Relaxed surfaces of BiSiTe3 (R-3)

Miller indices refer to the conventional cell with roughly a = 7.3 Å, c = 21.3 Å. A slab's termination, or an adsorbate's site, needn't be the most stable one. Unless it was free, the lattice is the bulk crystal's, which may come from another functional.

A (0001) slab (4 Bi, 4 Si and 12 Te atoms), relaxed in r2SCAN+rVV10:
20
Lattice="7.3019 0 0 -3.651 6.3236 0 0 0 25.716" pbc="T T F"
Te -1.18 2.06 7.222
Te 2.457 4.271 7.222
Te -1.277 6.316 7.222
Si 0 0 8.065
Bi 3.651 2.108 9.197
Bi 0 4.216 9.211
Si 0 0 10.376
Te 4.918 0.009 11.2
Te 1.2 2.06 11.2
Te 4.835 4.255 11.2
Te -1.2 2.156 14.516
Te 2.384 4.207 14.516
Te -1.184 6.285 14.516
Si 0 4.216 15.34
Bi 0 0 16.505
Bi 3.651 2.108 16.519
Si 0 4.216 17.651
Te 1.18 2.156 18.494
Te -2.374 4.224 18.494
Te 1.194 6.268 18.494
